Relaxed crystal structures

Sc7Cl12 (R3), relaxed in r2SCAN:
{"group": "R3", "cell": {"a": 13.039, "c": 8.891}, "sites": [["Sc", "3a", 0, 0, 0], ["Sc", "9b", 0.0429, 0.8837, 0.3289], ["Sc", "9b", 0.1636, 0.0444, 0.6254], ["Cl", "9b", 0.0233, 0.439, 0.1391], ["Cl", "9b", 0.0482, 0.875, 0.8164], ["Cl", "9b", 0.1032, 0.7467, 0.1521], ["Cl", "9b", 0.186, 0.0519, 0.1449]]}

KScCl3 (Pnma), relaxed in r2SCAN:
{"group": "Pnma", "cell": {"a": 7.355, "b": 10.099, "c": 6.961}, "sites": [["K", "4c", 0.0699, 0.25, 0.9695], ["Sc", "4b", 0, 0, 0.5], ["Cl", "4c", 0.4846, 0.25, 0.0887], ["Cl", "8d", 0.2978, 0.0396, 0.7004]]}

Gd2Sc2OsCl4 (C2/c), relaxed in r2SCAN:
{"group": "C2/c", "cell": {"a": 11.996, "b": 11.71, "c": 6.297, "beta": 87.98}, "sites": [["Os", "4e", 0, -0.006, 0.25], ["Gd", "8f", 0.0792, 0.1895, 0.0059], ["Sc", "8f", 0.8272, 0.0737, 0.0193], ["Cl", "8f", 0.2991, 0.1018, 0.096], ["Cl", "8f", 0.8709, 0.3011, 0.0881]]}

Gd2Sc2OsCl4 (Cc), relaxed in r2SCAN:
{"group": "Cc", "cell": {"a": 11.949, "b": 11.882, "c": 6.3, "beta": 89.64}, "sites": [["Os", "4a", 0.005, -0.0066, 0.25], ["Gd", "4a", 0.083, 0.1881, 0.0137], ["Gd", "4a", 0.8191, 0.084, 0.007], ["Sc", "4a", 0.9309, 0.8284, 0.9865], ["Sc", "4a", 0.1781, 0.9293, 0.9908], ["Cl", "4a", 0.3033, 0.116, 0.117], ["Cl", "4a", 0.8766, 0.3054, 0.1191], ["Cl", "4a", 0.7041, 0.8885, 0.9253], ["Cl", "4a", 0.1142, 0.7073, 0.9327]]}

Gd2FeSc2Cl4 (Cc), relaxed in r2SCAN:
{"group": "Cc", "cell": {"a": 11.816, "b": 11.792, "c": 6.302, "beta": 89}, "sites": [["Fe", "4a", 0.006, -0.0078, 0.25], ["Gd", "4a", 0.0841, 0.1854, 0.0158], ["Gd", "4a", 0.8223, 0.0827, 0.0069], ["Sc", "4a", 0.9311, 0.8275, 0.9864], ["Sc", "4a", 0.1788, 0.9284, 0.9937], ["Cl", "4a", 0.306, 0.1138, 0.1221], ["Cl", "4a", 0.8776, 0.3061, 0.123], ["Cl", "4a", 0.7043, 0.8876, 0.9199], ["Cl", "4a", 0.1162, 0.7077, 0.9289]]}
